Relaxed crystal structures

KMo3S6 (P-62m), relaxed in r2SCAN+rVV10:
{"group": "P-62m", "cell": {"a": 5.561, "c": 8.189}, "sites": [["K", "1b", 0, 0, 0.5], ["Mo", "3f", 0.6705, 0, 0], ["S", "6i", 0.3382, 0, 0.1891]]}

Mo2SbS2 (P21/m), relaxed in r2SCAN+rVV10:
{"group": "P2_1/m", "cell": {"a": 6.519, "b": 3.192, "c": 9.417, "beta": 105.5}, "sites": [["Mo", "2e", 0.339, 0.25, 0.0205], ["Mo", "2e", 0.1047, 0.25, 0.6131], ["S", "2e", 0.4744, 0.25, 0.8094], ["S", "2e", 0.7343, 0.25, 0.508], ["Sb", "2e", 1.0019, 0.25, 0.1614]]}

InMoS2 (P-6m2), relaxed in r2SCAN+rVV10:
{"group": "P-6m2", "cell": {"a": 3.178, "c": 9.02}, "sites": [["Mo", "1a", 0, 0, 0], ["S", "2h", "1/3", "2/3", 0.1744], ["In", "1f", "2/3", "1/3", 0.5]]}

In2MoS2 (P-3m1), relaxed in r2SCAN+rVV10:
{"group": "P-3m1", "cell": {"a": 3.205, "c": 23.768}, "sites": [["Mo", "2d", "1/3", "2/3", 0.1301], ["S", "2d", "2/3", "1/3", 0.0651], ["S", "2d", "2/3", "1/3", 0.1953], ["In", "2c", 0, 0, 0.3262], ["In", "2d", "1/3", "2/3", 0.4438]]}

In2MoS2 (P3m1), relaxed in r2SCAN+rVV10:
{"group": "P3m1", "cell": {"a": 3.19, "c": 36.144}, "sites": [["Mo", "1c", "2/3", "1/3", 0], ["Mo", "1b", "1/3", "2/3", 0.1718], ["Mo", "1b", "1/3", "2/3", 0.8282], ["S", "1b", "1/3", "2/3", 0.0429], ["S", "1b", "1/3", "2/3", 0.9571], ["S", "1c", "2/3", "1/3", 0.1289], ["S", "1c", "2/3", "1/3", 0.2149], ["S", "1c", "2/3", "1/3", 0.8711], ["S", "1c", "2/3", "1/3", 0.7851], ["In", "1a", 0, 0, 0.3025], ["In", "1b", "1/3", "2/3", 0.3809], ["In", "1a", 0, 0, 0.4592], ["In", "1b", "1/3", "2/3", 0.5398], ["In", "1a", 0, 0, 0.6181], ["In", "1b", "1/3", "2/3", 0.6964]]}

Sn2MoS2 (P-6m2), relaxed in r2SCAN+rVV10:
{"group": "P-6m2", "cell": {"a": 3.191, "c": 36.951}, "sites": [["Mo", "1e", "2/3", "1/3", 0], ["Mo", "2h", "1/3", "2/3", 0.1678], ["S", "2h", "1/3", "2/3", 0.042], ["S", "2i", "2/3", "1/3", 0.1258], ["S", "2i", "2/3", "1/3", 0.2099], ["Sn", "2g", 0, 0, 0.297], ["Sn", "2g", 0, 0, 0.3783], ["Sn", "2g", 0, 0, 0.4601]]}

In2MoS2 (P3m1), relaxed in PBEsol:
{"group": "P3m1", "cell": {"a": 3.168, "c": 36.068}, "sites": [["Mo", "1c", "2/3", "1/3", 0], ["Mo", "1b", "1/3", "2/3", 0.1737], ["Mo", "1b", "1/3", "2/3", 0.8263], ["S", "1b", "1/3", "2/3", 0.043], ["S", "1b", "1/3", "2/3", 0.957], ["S", "1c", "2/3", "1/3", 0.1307], ["S", "1c", "2/3", "1/3", 0.2169], ["S", "1c", "2/3", "1/3", 0.8693], ["S", "1c", "2/3", "1/3", 0.7831], ["In", "1a", 0, 0, 0.3018], ["In", "1b", "1/3", "2/3", 0.3805], ["In", "1a", 0, 0, 0.459], ["In", "1b", "1/3", "2/3", 0.5394], ["In", "1a", 0, 0, 0.6179], ["In", "1b", "1/3", "2/3", 0.6964]]}

In2MoS2 (P-3m1), relaxed in r2SCAN+rVV10:
{"group": "P-3m1", "cell": {"a": 3.191, "c": 47.986}, "sites": [["Mo", "2d", "1/3", "2/3", 0.0646], ["Mo", "2d", "2/3", "1/3", 0.194], ["S", "2d", "2/3", "1/3", 0.0323], ["S", "2d", "2/3", "1/3", 0.0969], ["S", "2d", "1/3", "2/3", 0.1617], ["S", "2d", "1/3", "2/3", 0.2264], ["In", "2d", "2/3", "1/3", 0.2934], ["In", "2d", "1/3", "2/3", 0.3519], ["In", "2c", 0, 0, 0.4103], ["In", "2d", "2/3", "1/3", 0.4701]]}

In2MoS2 (P-6m2), relaxed in r2SCAN+rVV10:
{"group": "P-6m2", "cell": {"a": 3.183, "c": 36.236}, "sites": [["Mo", "1e", "2/3", "1/3", 0], ["Mo", "2h", "1/3", "2/3", 0.1713], ["S", "2h", "1/3", "2/3", 0.0429], ["S", "2i", "2/3", "1/3", 0.1283], ["S", "2i", "2/3", "1/3", 0.2143], ["In", "2i", "2/3", "1/3", 0.298], ["In", "2i", "2/3", "1/3", 0.3814], ["In", "2h", "1/3", "2/3", 0.4579]]}
